Relaxed surfaces of ThY3N4 (R-3m)

Miller indices refer to the conventional cell with roughly a = 3.5 Å, c = 34.3 Å. A slab's termination, or an adsorbate's site, needn't be the most stable one. Unless it was free, the lattice is the bulk crystal's, which may come from another functional.

A (01-18) slab (20 N, 5 Th and 15 Y atoms), relaxed in r2SCAN+rVV10:
40
Lattice="3.5059 0 0 0 14.0323 0 0 0 25.6547" pbc="T T F"
Th 0 10.587 7.783
Y 0 6.85 7.926
N 1.753 8.845 7.947
Y 0 0.108 8.028
N 1.753 1.731 8.03
Y 0 3.47 8.018
N 1.753 5.24 7.955
N 1.753 12.259 7.951
N 0 6.932 10.206
N 0 10.579 10.166
N 0 0 10.334
N 0 3.458 10.335
Y 1.753 1.759 10.41
Y 1.753 5.2 10.36
Th 1.753 8.739 10.378
Y 1.753 12.344 10.387
Y 0 0.009 12.827
Y 0 3.474 12.789
N 1.753 5.147 12.769
Th 0 7.025 12.827
N 1.753 12.317 12.801
N 1.753 1.733 12.854
N 1.753 8.903 12.886
Y 0 10.576 12.866
Y 1.753 12.291 15.244
N 0 0.017 15.321
Y 1.753 1.706 15.267
Th 1.753 5.311 15.276
Y 1.753 8.85 15.295
N 0 10.592 15.32
N 0 7.118 15.449
N 0 3.471 15.489
Y 0 10.58 17.637
N 1.753 12.319 17.625
Y 0 13.941 17.627
N 1.753 1.791 17.704
N 1.753 5.205 17.708
Y 0 7.2 17.729
N 1.753 8.81 17.7
Th 0 3.463 17.872

A (01-18) slab with N2ThY3 beyond the crystal's formula (38 N, 10 Th and 30 Y atoms), relaxed in r2SCAN+rVV10:
78
Lattice="3.5059 0 0 0 28.0646 0 0 0 25.6547" pbc="T T F"
Th 0 10.623 7.778
Th 0 24.53 7.838
N 1.753 5.241 7.914
Y 0 6.989 7.913
N 1.753 8.831 7.93
N 1.753 12.283 7.942
Y 0 3.692 7.953
Y 0 14.153 8.021
N 1.753 15.768 8.032
Y 0 17.501 8.023
N 1.753 19.253 7.979
Y 0 20.868 7.954
N 1.753 22.806 7.985
N 1.753 26.298 7.995
Y 0 27.936 8.025
N 0 3.472 10.247
N 0 6.96 10.181
N 0 10.605 10.156
N 0 20.946 10.241
N 0 24.578 10.211
Y 1.753 5.236 10.343
N 0 14.039 10.332
N 0 17.483 10.346
N 0 28.056 10.307
Y 1.753 1.748 10.423
Th 1.753 8.772 10.369
Y 1.753 12.362 10.384
Y 1.753 15.789 10.413
Y 1.753 19.21 10.379
Th 1.753 22.74 10.429
Y 1.753 26.341 10.428
N 1.753 5.161 12.728
Y 0 0.009 12.827
N 1.753 1.742 12.788
Y 0 3.49 12.758
Th 0 7.046 12.797
N 1.753 12.324 12.796
Y 0 14.041 12.827
Y 0 17.488 12.796
N 1.753 19.161 12.781
N 1.753 8.921 12.874
Y 0 10.595 12.859
N 1.753 15.758 12.858
Th 0 21.036 12.858
N 1.753 22.921 12.927
Y 0 24.592 12.897
N 1.753 26.341 12.866
Y 1.753 1.741 15.226
Th 1.753 5.342 15.226
Y 1.753 12.294 15.242
Y 1.753 26.335 15.232
N 0 0.027 15.348
Y 1.753 8.872 15.276
N 0 10.599 15.309
N 0 14.044 15.323
Y 1.753 15.721 15.271
Th 1.753 19.31 15.286
Y 1.753 22.847 15.311
N 0 3.505 15.444
N 0 7.136 15.414
N 0 24.61 15.408
N 0 17.478 15.498
N 0 21.123 15.474
Y 0 0.147 17.63
Y 0 10.581 17.632
N 1.753 12.314 17.622
Y 0 13.93 17.633
N 1.753 1.785 17.66
N 1.753 5.276 17.67
Y 0 7.214 17.701
N 1.753 8.829 17.676
N 1.753 15.8 17.713
N 1.753 19.252 17.725
Y 0 21.093 17.741
N 1.753 22.841 17.74
Y 0 24.39 17.702
Th 0 3.552 17.816
Th 0 17.46 17.876

A (01-18) slab with N2Y4 beyond the crystal's formula (34 N, 8 Th and 28 Y atoms), relaxed in r2SCAN+rVV10:
70
Lattice="3.5059 0 0 0 28.0646 0 0 0 25.6547" pbc="T T F"
Th 0 10.51 7.898
Y 0 17.201 7.919
Y 0 0.33 8.019
Y 0 6.909 8.049
N 1.753 8.772 8.038
N 1.753 12.213 8.015
N 1.753 15.687 7.991
N 1.753 1.797 8.073
Y 0 3.602 8.118
N 1.753 5.251 8.086
Y 0 13.956 8.071
N 0 17.526 10.167
Y 1.753 19.291 10.234
Th 1.753 22.896 10.154
N 0 0.015 10.294
N 0 6.933 10.33
N 0 10.569 10.278
N 0 21.161 10.337
N 0 3.504 10.437
N 0 14.009 10.353
Y 1.753 15.753 10.399
N 0 24.545 10.39
Y 1.753 26.358 10.396
Y 1.753 1.785 10.479
Y 1.753 5.231 10.475
Th 1.753 8.74 10.503
Y 1.753 12.298 10.468
N 1.753 19.207 12.548
N 1.753 22.889 12.578
Y 0 17.526 12.687
Th 0 21.041 12.733
N 1.753 26.352 12.737
Y 0 0.009 12.827
Y 0 14.041 12.827
N 1.753 15.773 12.791
Y 0 24.627 12.763
N 1.753 1.73 12.917
Y 0 3.455 12.892
Th 0 7.041 12.922
N 1.753 12.309 12.864
Y 0 10.556 12.968
N 1.753 5.193 13.077
N 1.753 8.876 13.107
Y 1.753 15.784 15.186
Th 1.753 19.342 15.151
Y 1.753 22.851 15.18
N 0 24.578 15.218
Y 1.753 26.298 15.176
Y 1.753 1.725 15.259
N 0 3.537 15.264
N 0 6.921 15.318
Y 1.753 12.33 15.255
N 0 14.073 15.302
N 0 21.149 15.324
N 0 0.002 15.361
Y 1.753 8.792 15.421
N 0 17.513 15.376
Th 1.753 5.187 15.501
N 0 10.556 15.488
Y 0 24.481 17.537
Y 0 14.127 17.583
N 1.753 15.869 17.64
N 1.753 19.31 17.617
Y 0 21.174 17.606
N 1.753 22.831 17.569
N 1.753 26.285 17.581
Y 0 27.753 17.636
Y 0 10.881 17.736
N 1.753 12.396 17.664
Th 0 17.572 17.756

A (01-18) slab with N2ThY3 beyond the crystal's formula (18 N, 5 Th and 15 Y atoms), relaxed in r2SCAN+rVV10:
38
Lattice="3.5059 0 0 0 14.0323 0 0 0 25.6547" pbc="T T F"
Th 0 10.531 7.84
N 1.753 5.212 7.936
Y 0 6.968 7.945
Y 0 3.679 7.961
N 1.753 8.763 7.963
N 1.753 12.304 7.988
Y 0 13.92 8.017
N 0 6.931 10.214
N 0 10.576 10.205
N 0 3.461 10.258
N 0 14.031 10.305
Y 1.753 1.747 10.431
Y 1.753 5.212 10.366
Th 1.753 8.738 10.422
Y 1.753 12.328 10.425
N 1.753 5.142 12.74
Y 0 0.009 12.827
N 1.753 1.733 12.794
Y 0 3.472 12.773
Th 0 7.025 12.827
N 1.753 8.908 12.914
Y 0 10.578 12.882
N 1.753 12.317 12.861
Y 1.753 1.722 15.23
Th 1.753 5.312 15.232
Y 1.753 12.303 15.224
N 0 0.019 15.35
Y 1.753 8.838 15.288
N 0 7.119 15.441
N 0 10.589 15.396
N 0 3.474 15.45
Y 0 0.13 17.638
N 1.753 1.746 17.667
N 1.753 5.287 17.691
Y 0 7.082 17.71
N 1.753 8.838 17.719
Y 0 10.371 17.694
Th 0 3.519 17.815
